Relaxed structures: Fm-3m ZrO2(110) on F-43m ZnSe(110)

4 cells of ZrO2(110) on 3 of ZnSe(110), with [1-10] along [1-1-2]; the film is strained by −3.8% and −3.8% in the plane and +3.3% along its normal. The learned potential PET-MAD placed the film on the substrate, for up to three pairs of terminations. DFT then relaxed up to 6 Å on each side of the interface, with the rest of the substrate held and the rest of the film rigid, and the same atoms of each slab alone.

The interface (88 O, 30 Se, 30 Zn and 44 Zr atoms), relaxed in r2SCAN+rVV10:
192
Lattice="3.9914 5.6447 0 -7.9828 5.6447 0 0 0 53.76" pbc="T T F"
Se -3.995 4.356 7.148
Se -0.003 4.356 7.148
Se -3.995 10.001 7.148
Zn -2 3.236 7.78
Zn 1.991 3.236 7.78
Zn -2 8.88 7.78
Zn -3.991 5.633 9.217
Zn 0.001 5.633 9.217
Zn -3.991 11.277 9.217
Se -5.988 7.052 9.318
Se -1.996 7.052 9.318
Se 1.995 7.052 9.318
Zn -1.994 2.833 11.316
Zn 1.997 2.833 11.316
Se -3.991 4.252 11.273
Se 0 4.252 11.273
Zn -1.994 8.478 11.316
Se -3.991 9.897 11.273
Zn 0 0 13.286
Se -1.996 1.411 13.286
Zn -3.991 5.645 13.286
Zn 0 5.645 13.286
Se -5.987 7.056 13.286
Se -1.996 7.056 13.286
Zn -1.996 2.822 15.282
Zn 1.996 2.822 15.282
Se -3.991 4.234 15.282
Se 0 4.234 15.282
Zn -1.996 8.467 15.282
Se -3.991 9.878 15.282
Zn 0 0 17.277
Se -1.996 1.411 17.277
Zn -3.991 5.645 17.277
Zn 0 5.645 17.277
Se -5.987 7.056 17.277
Se -1.996 7.056 17.277
Zn -1.996 2.822 19.273
Zn 1.996 2.822 19.273
Se -3.991 4.234 19.273
Se 0 4.234 19.273
Zn -1.996 8.467 19.273
Se -3.991 9.878 19.273
Zn 0.023 0.041 21.235
Se -2.003 7.023 21.239
Se -1.994 1.425 21.293
Zn -4.001 5.622 21.274
Zn 0.007 5.638 21.262
Se -5.96 7.085 21.278
Se -4.02 4.124 23.231
Zn -2.102 8.425 23.228
Se -3.95 9.97 23.226
Zn -1.961 2.815 23.324
Se 0.03 4.21 23.271
Zn -5.873 8.498 23.286
Zn -0.042 6.03 24.834
Zn -4.071 5.667 25.031
Se -2.091 7.102 25.247
Se -1.919 1.361 25.336
Zn -7.788 5.652 25.296
Se -5.903 7.274 25.332
O -3.509 10.023 26.683
O -4.207 5.064 26.999
Zr -6.001 4.348 27.833
Zr -4.068 6.929 27.816
O -0.137 6.305 27.884
O -0.058 2.144 27.991
O -2.101 3.576 28.163
O 1.979 4.876 28.17
Zr 1.962 7.059 28.168
O -2.332 7.978 28.165
Zr -0.055 4.223 28.3
O -5.936 6.355 28.252
O -3.198 6.1 29.534
Zr -1.158 7.117 29.571
O -4.811 7.945 29.698
O -3.116 10.406 29.747
Zr 0.965 1.395 29.784
O -4.923 3.682 29.761
O -1.013 0.813 29.941
Zr 2.894 4.29 29.946
O 0.878 7.597 29.901
O 0.874 3.463 29.989
Zr -2.941 4.114 29.964
O -0.954 5.034 29.994
O -2.027 7.684 31.499
O -5.993 6.333 31.553
Zr -2.009 9.85 31.619
O -2.025 3.488 31.724
O 2.005 4.897 31.73
Zr -4.027 7.064 31.695
Zr -0.029 4.239 31.835
O -3.96 4.926 31.791
Zr 1.953 7.024 31.818
O -4.012 9.174 31.827
O 0.015 2.069 31.854
O -0.009 6.335 31.915
Zr 0.966 1.402 33.613
O 0.946 3.533 33.613
Zr -3.025 4.224 33.613
Zr 2.962 4.224 33.613
O -1.01 4.917 33.614
O -3.045 6.355 33.613
O 2.942 6.355 33.613
Zr -1.03 7.047 33.613
O -5.001 7.739 33.614
O 0.986 7.739 33.614
O -1.049 9.178 33.613
O -3.005 10.561 33.614
O -0.012 2.094 35.469
O -2.047 3.533 35.469
Zr -0.032 4.224 35.469
O -4.003 4.917 35.469
O 1.984 4.917 35.469
O -6.039 6.355 35.469
O -0.052 6.355 35.469
Zr -4.023 7.047 35.469
Zr 1.964 7.047 35.469
O -2.007 7.739 35.469
O -4.043 9.178 35.469
Zr -2.027 9.869 35.469
Zr 0.966 1.402 37.325
O 0.946 3.533 37.325
Zr -3.025 4.224 37.325
Zr 2.962 4.224 37.325
O -1.01 4.917 37.325
O -3.045 6.355 37.325
O 2.942 6.355 37.325
Zr -1.03 7.047 37.325
O -5.001 7.739 37.325
O 0.986 7.739 37.325
O -1.049 9.178 37.325
O -3.005 10.561 37.325
O -0.012 2.094 39.181
O -2.047 3.533 39.181
Zr -0.032 4.224 39.181
O -4.003 4.917 39.181
O 1.984 4.917 39.181
O -6.039 6.355 39.181
O -0.052 6.355 39.181
Zr -4.023 7.047 39.181
Zr 1.964 7.047 39.181
O -2.007 7.739 39.181
O -4.043 9.178 39.181
Zr -2.027 9.869 39.181
Zr 0.966 1.402 41.036
O 0.946 3.533 41.036
Zr -3.025 4.224 41.036
Zr 2.962 4.224 41.036
O -1.01 4.917 41.037
O -3.045 6.355 41.036
O 2.942 6.355 41.036
Zr -1.03 7.047 41.036
O -5.001 7.739 41.037
O 0.986 7.739 41.037
O -1.049 9.178 41.036
O -3.005 10.561 41.037
Zr -0.03 4.223 42.818
Zr -4.022 7.045 42.818
Zr 1.965 7.045 42.818
Zr -2.026 9.868 42.818
O -0.006 2.091 42.885
O -2.038 3.528 42.883
O -3.997 4.913 42.885
O 1.99 4.913 42.885
O -6.03 6.35 42.883
O -0.043 6.35 42.883
O -2.001 7.735 42.885
O -4.034 9.172 42.883
O 0.944 3.536 44.727
O -1.021 4.925 44.732
O -3.048 6.358 44.727
O 2.94 6.358 44.727
O -5.013 7.748 44.732
O 0.975 7.748 44.732
O -1.052 9.181 44.727
O -3.017 10.57 44.732
Zr 0.963 1.405 44.896
Zr -3.029 4.227 44.896
Zr 2.958 4.227 44.896
Zr -1.033 7.05 44.896
Zr -0.035 4.226 46.376
Zr -4.027 7.048 46.376
Zr 1.96 7.048 46.376
Zr -2.031 9.87 46.376
O -0.038 2.11 46.635
O -2.018 3.512 46.642
O -4.029 4.933 46.635
O 1.958 4.933 46.635
O -6.009 6.334 46.642
O -0.022 6.334 46.642
O -2.034 7.755 46.635
O -4.013 9.157 46.642

The strained slab of Fm-3m ZrO2(110) alone (88 O and 44 Zr atoms), relaxed in r2SCAN+rVV10:
132
Lattice="3.9914 5.6447 0 -7.9828 5.6447 0 0 0 33.6" pbc="T T F"
O -0.527 2.458 7.111
O -4.517 5.279 7.111
O -0.224 6.476 7.63
O -4.215 9.299 7.629
O 1.725 5.1 7.783
O -2.267 7.922 7.784
Zr -2.178 1.592 7.928
Zr -0.261 4.303 7.928
Zr -6.169 4.415 7.928
Zr -4.253 7.125 7.928
O -2.353 3.75 8.028
O -6.345 6.572 8.028
Zr 2.782 4.351 9.319
Zr -1.209 7.174 9.319
O -1.045 0.944 9.536
O 0.728 3.451 9.536
O -5.036 3.766 9.537
O -3.263 6.273 9.536
O -1.019 5.117 9.781
O 0.794 7.68 9.78
O -5.01 7.939 9.78
O -3.198 10.502 9.78
Zr -2.995 4.203 9.868
Zr -6.986 7.025 9.867
O 2.062 4.861 11.383
O -1.93 7.683 11.384
O -1.98 3.485 11.539
O -5.972 6.308 11.539
Zr 0.005 4.264 11.595
Zr 1.939 6.999 11.595
Zr -3.986 7.087 11.595
Zr -2.053 9.821 11.595
O 0.027 2.067 11.654
O -3.965 4.889 11.654
O 0.054 6.281 11.792
O -3.937 9.103 11.792
Zr 0.974 1.396 13.449
O 0.954 3.527 13.449
Zr -3.018 4.219 13.449
Zr 2.97 4.219 13.449
O -1.002 4.911 13.449
O -3.038 6.35 13.449
O 2.95 6.35 13.449
Zr -1.022 7.041 13.449
O -4.993 7.734 13.449
O 0.994 7.734 13.449
O -1.042 9.172 13.449
O -2.998 10.556 13.449
O -0.004 2.089 15.305
O -2.04 3.527 15.305
Zr -0.024 4.219 15.305
O -3.996 4.911 15.305
O 1.992 4.911 15.305
O -6.031 6.35 15.305
O -0.044 6.35 15.305
Zr -4.015 7.041 15.305
Zr 1.972 7.041 15.305
O -2 7.734 15.305
O -4.035 9.172 15.305
Zr -2.02 9.864 15.305
Zr 0.974 1.396 17.16
O 0.954 3.527 17.16
Zr -3.018 4.219 17.16
Zr 2.97 4.219 17.16
O -1.002 4.911 17.161
O -3.038 6.35 17.16
O 2.95 6.35 17.16
Zr -1.022 7.041 17.16
O -4.993 7.734 17.161
O 0.994 7.734 17.161
O -1.042 9.172 17.16
O -2.998 10.556 17.161
O -0.004 2.089 19.017
O -2.04 3.527 19.016
Zr -0.024 4.219 19.016
O -3.996 4.911 19.017
O 1.992 4.911 19.017
O -6.031 6.35 19.016
O -0.044 6.35 19.016
Zr -4.015 7.041 19.016
Zr 1.972 7.041 19.016
O -2 7.734 19.017
O -4.035 9.172 19.016
Zr -2.02 9.864 19.016
Zr 0.974 1.396 20.872
O 0.954 3.527 20.872
Zr -3.018 4.219 20.872
Zr 2.97 4.219 20.872
O -1.002 4.911 20.872
O -3.038 6.35 20.872
O 2.95 6.35 20.872
Zr -1.022 7.041 20.872
O -4.993 7.734 20.872
O 0.994 7.734 20.872
O -1.042 9.172 20.872
O -2.998 10.556 20.872
O 0.002 2.085 22.72
O -2.031 3.522 22.719
Zr -0.023 4.217 22.654
O -3.989 4.907 22.72
O 1.998 4.907 22.72
O -6.022 6.344 22.719
O -0.035 6.344 22.719
Zr -4.014 7.04 22.654
Zr 1.973 7.04 22.654
O -1.994 7.73 22.72
O -4.026 9.167 22.719
Zr -2.018 9.862 22.654
O 0.952 3.53 24.562
O -1.013 4.92 24.567
O -3.04 6.353 24.562
O 2.947 6.353 24.562
O -5.005 7.742 24.567
O 0.982 7.742 24.567
O -1.044 9.175 24.562
O -3.009 10.565 24.567
Zr 0.97 1.399 24.732
Zr -3.021 4.222 24.732
Zr 2.966 4.222 24.732
Zr -1.025 7.044 24.732
Zr -0.028 4.22 26.212
Zr -4.019 7.042 26.212
Zr 1.968 7.042 26.212
Zr -2.023 9.865 26.212
O -0.03 2.105 26.47
O -2.01 3.506 26.478
O -4.022 4.927 26.47
O 1.966 4.927 26.47
O -6.001 6.329 26.478
O -0.014 6.329 26.478
O -2.026 7.75 26.47
O -4.005 9.151 26.478
